Relaxed structures from a DFT study of Si on As's site at the Ga core of the 90° Shockley partial in GaAs (F-43m)

They can include metastable forms and reference structures, such as a clean host or a free molecule. Learned potentials proposed many of the starting structures, and made any amorphous part.

The defect in the dipole's cell (As287Ga288Si, charge -1), relaxed in r2SCAN:
576
Lattice="19.6274 -19.6999 0.0151 21.968 19.6999 -0.0305 0 0 16.0337" pbc="T T T"
Ga 22.727 -16 0.011
As 15.681 -13.53 0.01
As 22.626 -13.541 0.007
Ga 18.004 -12.708 0.011
As 10.982 -10.247 0.021
As 17.971 -10.248 0.008
Ga 20.291 -9.433 0.005
As 20.325 -6.974 0.006
As 27.201 -6.99 -0.001
Ga 22.641 -6.152 0.002
Ga 29.504 -6.203 0.018
Ga 8.599 -6.106 0.021
As 8.509 -3.652 0.022
As 15.83 -3.68 -0.003
As 22.764 -3.691 0
As 29.561 -3.744 0.012
Ga 3.812 -2.864 0.015
Ga 18.187 -2.867 -0.002
Ga 25.082 -2.862 -0.007
As 18.539 -0.424 -0.004
Ga 1.109 0.415 0.022
As 35.445 2.829 0.003
As 21.14 2.87 -0.005
As 14.353 2.984 -0.007
Ga 16.63 3.741 0.001
Ga 23.468 3.708 -0.007
Ga 37.758 3.713 -0.013
As 30.602 6.109 0.03
As 16.708 6.18 0.005
As 23.581 6.163 -0.003
Ga 18.998 6.987 -0.002
Ga 25.909 6.979 0.001
Ga 32.939 6.965 -0.001
As 12.132 9.405 -0.013
As 19.021 9.436 0.002
As 25.947 9.44 -0.002
Ga 14.427 10.2 0.025
Ga 21.317 10.264 -0.007
Ga 28.273 10.267 0.011
As 21.279 12.72 -0.01
As 28.248 12.73 -0.006
Ga 16.685 13.462 -0.01
Ga 23.582 13.545 -0.013
As 23.473 16 -0.023
Ga 18.847 16.799 -0.021
As 3.45 -0.414 0.079
Ga 7.923 0.386 0.06
Ga 30.585 3.624 0.084
As 14.402 12.641 0.067
Ga 31.87 -3.016 0.214
Ga 13.831 0.603 0.279
As 32.427 -0.626 0.722
Ga 11.606 0.542 1.391
As 34.721 -0.615 1.742
Ga 12.184 -6.037 1.936
As 12.236 -3.568 1.866
As 28.79 -0.473 1.948
Ga 24.324 0.427 1.932
As 10.973 2.92 1.888
Ga 8.707 7.007 1.946
As 16.983 -16.815 2.011
Ga 19.29 -15.985 2.015
As 19.172 -13.533 2.012
As 26.047 -13.506 1.985
Ga 14.474 -12.739 2.015
Ga 21.48 -12.716 2.009
As 14.468 -10.259 2.008
As 21.441 -10.26 2.006
As 28.305 -10.259 1.988
Ga 30.615 -9.513 2.001
Ga 9.818 -9.379 2.029
Ga 16.803 -9.427 2.014
Ga 23.743 -9.434 2.006
As 30.605 -7.083 2.007
As 16.84 -6.961 2.018
As 23.769 -6.981 2.005
As 9.832 -6.892 2.018
Ga 26.073 -6.174 2
Ga 19.176 -6.149 2.011
As 5.027 -3.666 2.026
As 19.304 -3.689 2.016
As 26.166 -3.716 1.998
Ga 35.104 -3.034 2.007
Ga 21.64 -2.857 2
Ga 28.469 -2.931 2.013
Ga 14.673 -2.789 1.975
As 21.972 -0.408 1.983
Ga 17.488 0.403 2.022
Ga 39.273 0.432 1.971
As 4.241 2.868 1.998
As 17.712 2.864 2.003
As 24.635 2.874 1.986
Ga 34.156 3.579 2.008
Ga 20.011 3.695 2.002
Ga 27.006 3.673 1.997
Ga 6.497 3.751 1.959
Ga 13.214 3.803 1.978
As 27.087 6.142 2
As 34.102 6.079 1.994
As 13.27 6.228 2.001
As 20.126 6.152 2.002
Ga 29.435 6.95 2.04
Ga 15.57 6.978 2.01
Ga 22.431 6.987 2.002
As 15.579 9.416 2.025
As 22.47 9.445 2
As 29.463 9.435 2.014
Ga 17.867 10.238 2.007
Ga 24.784 10.274 2.001
As 17.83 12.687 2.006
As 24.76 12.734 1.995
Ga 20.114 13.523 1.995
Ga 27.08 13.574 2.002
As 20.003 15.977 1.983
Ga 22.284 16.816 1.98
As 21.957 19.273 1.985
Ga 32.889 -6.305 2.114
Ga 7.353 -2.788 2.076
As 15.205 -0.385 2.061
Ga 4.666 0.418 2.065
As 31.708 2.775 2.137
As 32.853 -3.873 2.238
As 7.047 -0.333 2.215
Ga 31.034 0.4 2.452
Si 11.73 -0.353 3.643
Ga 11.195 -2.665 3.917
As 38.074 -0.429 3.913
Ga 27.645 0.408 3.903
Ga 35.692 0.417 3.88
Ga 9.865 3.791 3.91
As 9.846 6.228 3.941
As 20.442 -16.824 4.017
Ga 22.737 -15.999 4.02
As 15.678 -13.541 4.014
As 22.621 -13.547 4.013
Ga 18.002 -12.716 4.013
Ga 24.914 -12.725 4.006
As 10.983 -10.256 4.026
As 17.973 -10.258 4.012
As 24.866 -10.277 4.007
Ga 27.161 -9.48 3.997
Ga 13.307 -9.377 4.004
Ga 20.292 -9.44 4.01
As 20.328 -6.982 4.009
As 27.158 -7.045 4.005
As 13.323 -6.893 3.981
Ga 29.467 -6.336 4.011
Ga 22.64 -6.153 4.006
Ga 15.678 -6.098 4.02
Ga 8.67 -5.992 4.027
As 29.46 -3.919 4
As 36.235 -3.768 4.031
As 22.76 -3.697 4.001
As 15.772 -3.635 4.027
As 8.708 -3.5 4.034
Ga 3.786 -2.877 4.018
Ga 25.073 -2.874 3.998
Ga 18.152 -2.845 4.016
As 3.446 -0.422 4.015
As 25.347 -0.42 3.972
Ga 1.131 0.42 3.994
Ga 13.972 0.351 4.043
Ga 20.866 0.418 4.021
As 14.287 2.84 3.958
As 28.148 2.831 4.024
As 21.152 2.87 4.002
As 35.416 2.86 3.996
As 7.575 2.996 3.985
Ga 16.565 3.674 4.001
Ga 23.48 3.702 3.995
Ga 37.756 3.702 3.978
As 16.68 6.133 4.011
As 23.593 6.164 4
Ga 12.136 7.01 4.001
Ga 18.975 6.957 4.005
Ga 25.922 6.989 4.001
Ga 32.941 6.953 4.008
As 12.128 9.44 4.008
As 19.009 9.412 4.006
As 25.967 9.457 4
Ga 14.436 10.19 4.037
Ga 21.305 10.25 4.004
Ga 28.298 10.304 4.009
As 21.27 12.706 3.999
As 28.305 12.784 3.999
Ga 16.686 13.48 4.018
Ga 23.571 13.533 3.996
As 23.455 15.987 3.986
Ga 18.849 16.818 3.98
As 18.521 -0.404 4.07
Ga 30.568 3.616 4.132
As 30.596 6.102 4.072
As 14.421 12.621 4.078
Ga 31.669 -3.044 4.242
Ga 8.108 0.611 4.314
As 31.155 -0.639 4.768
Ga 10.376 0.589 5.319
As 28.852 -0.621 5.762
As 34.776 -0.479 5.927
Ga 39.251 0.42 5.927
As 10.927 2.93 5.911
As 16.96 -16.824 6.015
Ga 19.275 -15.997 6.019
As 19.163 -13.541 6.021
As 26.045 -13.506 6.025
Ga 14.511 -12.697 6.018
Ga 21.473 -12.725 6.019
As 21.433 -10.268 6.017
As 28.308 -10.261 6.001
As 14.486 -10.232 6.005
Ga 30.609 -9.488 6.029
Ga 9.819 -9.384 6.03
Ga 16.818 -9.419 6.014
Ga 23.734 -9.445 6.009
As 30.602 -7.056 6.038
As 16.855 -6.961 6.008
As 23.755 -6.994 6.012
As 9.83 -6.898 6.027
Ga 26.059 -6.203 6.01
Ga 19.187 -6.149 6.012
Ga 12.18 -6.043 6.011
As 26.127 -3.756 6.01
As 4.998 -3.699 6.015
As 19.316 -3.695 6.006
As 12.225 -3.57 5.992
Ga 28.425 -3.025 5.985
Ga 21.65 -2.863 6.008
Ga 35.077 -2.943 6.017
Ga 7.309 -2.816 6.005
As 21.988 -0.416 6.016
Ga 24.304 0.439 5.997
As 4.238 2.874 6.013
As 17.694 2.861 6.009
As 24.619 2.884 6.007
Ga 13.222 3.701 5.956
Ga 20.006 3.683 6.003
Ga 26.974 3.701 6.001
Ga 34.235 3.695 6.038
Ga 6.505 3.752 6.013
As 20.12 6.144 6.008
As 13.256 6.156 5.989
As 27.076 6.162 6.013
As 34.155 6.157 6.011
Ga 8.711 6.997 5.961
Ga 15.55 6.953 6.014
Ga 22.429 6.975 6.004
Ga 29.42 6.978 6.048
As 15.573 9.397 6.038
As 22.466 9.433 6.006
As 29.457 9.453 6.022
Ga 17.865 10.218 6.011
Ga 24.781 10.258 6.004
As 17.837 12.666 6.01
As 24.749 12.716 5.999
Ga 20.114 13.529 6.001
Ga 27.065 13.548 5.995
As 20.004 15.987 5.989
Ga 22.287 16.826 5.989
As 21.974 19.286 5.964
Ga 32.897 -6.293 6.092
Ga 14.631 -2.772 6.057
As 6.748 -0.408 6.095
Ga 4.474 0.408 6.056
Ga 17.321 0.413 6.071
As 32.866 -3.858 6.172
As 14.94 -0.326 6.186
As 31.908 2.827 6.151
Ga 32.549 0.445 6.458
As 10.191 -0.38 7.632
Ga 10.823 -2.766 7.898
As 25.507 -0.419 7.937
Ga 27.898 0.42 7.897
Ga 35.929 0.393 7.883
Ga 9.873 3.776 7.926
As 20.432 -16.826 8.026
Ga 22.726 -16 8.025
As 15.681 -13.53 8.026
As 22.625 -13.541 8.023
Ga 18.005 -12.708 8.027
Ga 24.908 -12.681 8.015
As 10.982 -10.248 8.038
As 17.971 -10.249 8.023
As 24.879 -10.236 8.015
Ga 13.318 -9.413 8.016
Ga 20.292 -9.433 8.021
Ga 27.183 -9.439 8.004
As 20.326 -6.975 8.021
As 27.201 -6.99 8.016
As 13.359 -6.945 7.991
Ga 22.642 -6.152 8.018
Ga 29.504 -6.203 8.035
Ga 8.599 -6.108 8.032
Ga 15.706 -6.136 8.017
As 36.226 -3.795 8.004
As 8.507 -3.654 8.031
As 15.833 -3.682 8.008
As 22.764 -3.691 8.016
As 29.561 -3.744 8.028
Ga 3.81 -2.866 8.03
Ga 18.19 -2.867 8.016
Ga 25.083 -2.862 8.009
As 18.54 -0.424 8.016
As 38.224 -0.436 7.965
Ga 1.104 0.414 8.039
Ga 20.855 0.42 8.001
As 35.445 2.829 8.02
As 7.63 2.877 7.997
As 21.141 2.87 8.012
As 28.185 2.859 7.982
As 14.353 2.997 8.001
Ga 16.634 3.743 8.012
Ga 23.469 3.708 8.01
Ga 37.758 3.713 8.004
As 30.602 6.109 8.047
As 9.837 6.21 7.966
As 16.708 6.181 8.02
As 23.581 6.163 8.014
Ga 12.139 6.973 7.989
Ga 18.999 6.987 8.014
Ga 25.909 6.979 8.018
Ga 32.94 6.965 8.016
As 12.132 9.407 8.003
As 19.021 9.435 8.019
As 25.947 9.439 8.015
Ga 14.427 10.201 8.041
Ga 21.317 10.263 8.01
Ga 28.273 10.267 8.026
As 21.278 12.719 8.007
As 28.248 12.729 8.01
Ga 16.685 13.462 8.007
Ga 23.581 13.544 8.004
As 23.471 15.999 7.995
Ga 18.847 16.799 7.996
As 3.442 -0.416 8.094
Ga 7.905 0.391 8.074
Ga 30.586 3.624 8.101
As 14.402 12.642 8.084
Ga 31.87 -3.016 8.231
Ga 13.893 0.608 8.27
As 32.427 -0.626 8.738
Ga 11.646 0.602 9.309
As 34.721 -0.615 9.759
As 12.243 -3.564 9.865
Ga 24.328 0.427 9.949
As 10.97 2.927 9.909
As 16.982 -16.815 10.028
Ga 19.289 -15.985 10.032
As 19.172 -13.533 10.028
As 26.045 -13.508 10.004
Ga 14.475 -12.742 10.033
Ga 21.479 -12.716 10.025
As 14.47 -10.262 10.026
As 21.441 -10.261 10.023
As 28.304 -10.256 10.007
Ga 30.614 -9.512 10.017
Ga 9.819 -9.381 10.046
Ga 16.805 -9.431 10.031
Ga 23.743 -9.434 10.023
As 30.604 -7.083 10.024
As 16.844 -6.964 10.035
As 23.77 -6.981 10.021
As 9.832 -6.892 10.032
Ga 19.18 -6.151 10.028
Ga 26.073 -6.174 10.017
Ga 12.184 -6.043 9.957
As 5.025 -3.668 10.043
As 19.308 -3.692 10.032
As 26.166 -3.716 10.014
Ga 35.104 -3.034 10.024
Ga 21.643 -2.857 10.017
Ga 28.469 -2.931 10.029
Ga 14.688 -2.808 9.993
As 28.791 -0.473 9.965
As 21.976 -0.409 10.001
Ga 17.5 0.407 10.045
Ga 39.27 0.432 9.988
As 4.238 2.87 10.015
As 17.714 2.866 10.018
As 24.637 2.875 10.003
Ga 34.156 3.578 10.025
Ga 6.494 3.749 9.974
Ga 20.015 3.695 10.019
Ga 27.007 3.673 10.014
Ga 13.213 3.811 9.983
As 27.088 6.142 10.017
As 34.102 6.078 10.011
As 13.268 6.233 10.017
As 20.126 6.152 10.019
Ga 8.703 7.012 9.964
Ga 15.572 6.978 10.025
Ga 22.432 6.987 10.018
As 15.579 9.416 10.041
As 22.47 9.445 10.017
As 29.464 9.436 10.03
Ga 17.867 10.237 10.024
Ga 24.785 10.273 10.017
As 17.829 12.686 10.023
As 24.76 12.734 10.012
Ga 20.113 13.523 10.012
Ga 27.08 13.572 10.017
As 20.002 15.977 10
Ga 22.283 16.816 9.997
As 21.954 19.272 10.003
Ga 32.889 -6.305 10.131
Ga 7.349 -2.79 10.078
As 15.21 -0.398 10.074
Ga 4.645 0.419 10.082
Ga 29.436 6.95 10.057
As 7.024 -0.339 10.22
As 31.708 2.775 10.154
As 32.853 -3.872 10.255
Ga 31.034 0.399 10.469
As 11.759 -0.359 11.643
Ga 11.203 -2.748 11.929
As 38.073 -0.429 11.931
Ga 27.647 0.408 11.92
Ga 35.692 0.417 11.897
Ga 9.862 3.795 11.939
As 20.44 -16.824 12.034
Ga 22.735 -15.997 12.038
As 15.679 -13.543 12.031
As 22.619 -13.546 12.031
Ga 18.003 -12.717 12.031
Ga 24.912 -12.725 12.024
As 10.983 -10.257 12.043
As 17.974 -10.259 12.029
As 24.865 -10.277 12.024
Ga 27.159 -9.477 12.015
Ga 13.308 -9.382 12.021
Ga 20.293 -9.441 12.027
As 20.33 -6.984 12.026
As 27.157 -7.043 12.022
As 13.327 -6.895 11.999
Ga 29.466 -6.336 12.028
Ga 22.642 -6.153 12.023
Ga 15.684 -6.105 12.036
Ga 8.678 -5.994 12.044
As 29.46 -3.919 12.017
As 36.234 -3.768 12.048
As 22.762 -3.698 12.019
As 15.781 -3.641 12.045
As 8.703 -3.489 12.048
Ga 3.786 -2.877 12.036
Ga 25.074 -2.874 12.014
Ga 18.162 -2.848 12.033
As 3.44 -0.423 12.036
As 25.35 -0.421 11.989
Ga 1.125 0.42 12.012
Ga 20.871 0.419 12.038
As 28.149 2.832 12.041
As 14.283 2.866 11.974
As 21.153 2.872 12.019
As 35.416 2.86 12.013
As 7.574 2.997 12.004
Ga 16.577 3.677 12.018
Ga 23.483 3.704 12.012
Ga 37.756 3.7 11.995
As 16.679 6.134 12.028
As 9.845 6.23 11.958
As 23.595 6.166 12.017
Ga 12.136 7.011 12.019
Ga 18.976 6.957 12.022
Ga 25.924 6.991 12.018
Ga 32.942 6.951 12.025
As 12.127 9.44 12.026
As 19.009 9.411 12.023
As 25.97 9.461 12.017
Ga 21.305 10.25 12.021
Ga 28.301 10.307 12.026
As 21.27 12.706 12.016
As 28.308 12.79 12.016
Ga 16.685 13.48 12.035
Ga 23.571 13.533 12.013
As 23.455 15.987 12.003
Ga 18.848 16.818 11.997
As 18.524 -0.405 12.091
Ga 14.059 0.389 12.066
Ga 30.569 3.616 12.149
As 30.597 6.102 12.089
Ga 14.436 10.19 12.054
As 14.42 12.62 12.095
Ga 31.669 -3.044 12.258
Ga 8.074 0.605 12.3
As 31.155 -0.639 12.786
Ga 10.311 0.592 13.339
As 28.853 -0.621 13.779
As 34.776 -0.479 13.945
Ga 39.25 0.42 13.946
As 10.938 2.92 13.922
As 16.96 -16.824 14.033
Ga 19.274 -15.997 14.037
As 19.162 -13.541 14.038
As 26.045 -13.507 14.041
Ga 14.512 -12.7 14.034
Ga 21.472 -12.725 14.037
As 21.433 -10.268 14.035
As 28.307 -10.26 14.018
As 14.488 -10.235 14.021
Ga 30.609 -9.488 14.047
Ga 9.82 -9.384 14.047
Ga 16.819 -9.421 14.031
Ga 23.734 -9.444 14.026
As 16.857 -6.963 14.026
As 23.755 -6.993 14.029
As 9.831 -6.895 14.047
Ga 19.19 -6.151 14.028
Ga 26.059 -6.202 14.028
Ga 12.181 -6.045 14.024
As 26.127 -3.755 14.028
As 5.002 -3.696 14.032
As 19.318 -3.696 14.025
As 12.232 -3.561 14.023
Ga 28.425 -3.025 14.002
Ga 21.652 -2.863 14.025
Ga 35.077 -2.944 14.035
Ga 7.313 -2.807 14.035
As 21.992 -0.417 14.032
Ga 24.306 0.439 14.013
As 4.236 2.875 14.03
As 17.692 2.862 14.029
As 24.62 2.885 14.024
Ga 6.504 3.75 14.037
Ga 13.231 3.703 13.993
Ga 20.007 3.684 14.021
Ga 26.974 3.702 14.018
As 20.12 6.145 14.025
As 13.254 6.157 14.007
As 27.077 6.163 14.03
As 34.156 6.156 14.028
Ga 8.71 6.999 13.979
Ga 15.551 6.952 14.035
Ga 22.43 6.975 14.021
As 22.467 9.434 14.023
As 29.458 9.455 14.039
Ga 17.865 10.217 14.028
Ga 24.782 10.259 14.021
As 17.837 12.665 14.026
As 24.751 12.718 14.016
Ga 20.114 13.528 14.018
Ga 27.068 13.551 14.014
As 20.003 15.987 14.005
Ga 22.287 16.826 14.006
As 21.973 19.285 13.983
As 30.602 -7.056 14.055
Ga 32.897 -6.293 14.109
Ga 14.645 -2.775 14.073
As 6.753 -0.399 14.112
Ga 4.474 0.41 14.071
Ga 17.318 0.414 14.088
Ga 34.235 3.694 14.055
Ga 29.42 6.979 14.065
As 15.572 9.396 14.055
As 32.865 -3.858 14.189
As 14.926 -0.326 14.221
As 31.908 2.827 14.168
Ga 32.549 0.445 14.476
As 10.216 -0.379 15.642
Ga 10.827 -2.766 15.94
Ga 27.898 0.42 15.915
Ga 35.929 0.393 15.901
Ga 9.878 3.767 15.948
As 20.432 -16.826 16.043
Ga 24.909 -12.68 16.032
As 24.878 -10.236 16.032
Ga 13.318 -9.412 16.028
Ga 27.183 -9.439 16.022
As 13.359 -6.945 16.005
Ga 15.705 -6.133 16.032
As 36.226 -3.795 16.021
As 25.507 -0.419 15.955
As 38.224 -0.436 15.983
Ga 20.854 0.42 16.014
As 7.633 2.873 16.016
As 28.185 2.859 15.999
As 9.839 6.204 15.977
Ga 12.138 6.971 16.011
